Computed properties of Sb4TeSe3Cl4 (P3m1)

Sb4TeSe3Cl4 was modelled from SbTeBr (P3m1; itself a constructed crystal) by replacing 75% of the Te by Se in an ordered pattern, then replacing Br by Cl.

VASP relaxed the cell in HSE06+D3, with PBE PAW potentials (Cl, Se, Sb_GW, Te_GW), a 370 eV cutoff, Gaussian smearing of 0.02 eV, 25% exact exchange screened at 0.2 1/Å, and energies, forces and stresses corrected to twice the k-points along each axis by r2SCAN's change. A copy was also relaxed with r2SCAN+D3(BJ) (our DFT code).

Computing times, on virtual CPUs of a shared AMD EPYC server
Method | k-points | One run
HSE06+D3 (VASP) | 3×3×3 | not given
r2SCAN+D3(BJ) (our DFT code) | 4×4×4 | 53 s on 1 CPU
TM (VASP) | 4×4×4 | not given
r2SCAN+D4 (VASP) | 4×4×4 | not given
TPSSh (VASP) | 2×2×2 | not given
One run is the wall time to compute the 12-atom cell from scratch, at fixed geometry with those k-points, plus any analysis of its bands, orbitals and charges, which differs between methods. Semilocal runs correct the energies, forces and stresses of HSE06+D3 (VASP) for a coarse k-mesh, and a single run's time leaves them out.

Spin-orbit coupling is left out of the properties listed below, though the crystal holds Sb and Te. HSE06+D3 (VASP): In tests on layered crystals, this functional mostly had a layer's own lattice within 1%, but put the layers 2 to 3% too far apart. The HSE06+D3 k-mesh is coarse, which can put its gap about 0.05 eV off.

The crystal is trigonal (P3m1). Its primitive cell in POSCAR format:
Sb4TeSe3Cl4
1.0
0 0 6.3017
8.1361 0 0
-4.0681 7.0461 0
Cl Sb Se Te
4 4 3 1
Direct
0.7416 0.3333 0.1667
0.7274 0.2929 0.6465
0.7274 0.8535 0.2071
0.7274 0.8535 0.6465
0.0135 0.0124 0.0062
0.9691 0 0.5
0.0135 0.4938 0.0062
0.0135 0.4938 0.4876
0.2387 0.1751 0.3249
0.2387 0.1751 0.8503
0.2387 0.6497 0.3249
0.2883 0.6667 0.8333

Property | Method and value
Band gap (eV) | HSE06+D3 gives 1.64, r2SCAN+D3(BJ) gives 1.24
Formation energy (eV/atom) | r2SCAN+D3(BJ) gives −0.594
Volume per atom (Å³) | HSE06+D3 gives 30.11, r2SCAN+D3(BJ) gives 29.41
Harmonic-mean electron mass (m_e) | HSE06+D3 gives 0.267, r2SCAN+D3(BJ) gives 0.270

Local-orbital LDA in the program CP2K disagrees on the band gap, giving 0.63 eV. The machine-learned potential PET-OMAD-S+D3(BJ) disagrees on the volume per atom, giving 26.70 Å³.

At 0 K, rVV10 in our DFT code finds no imaginary vibration at the zone centre.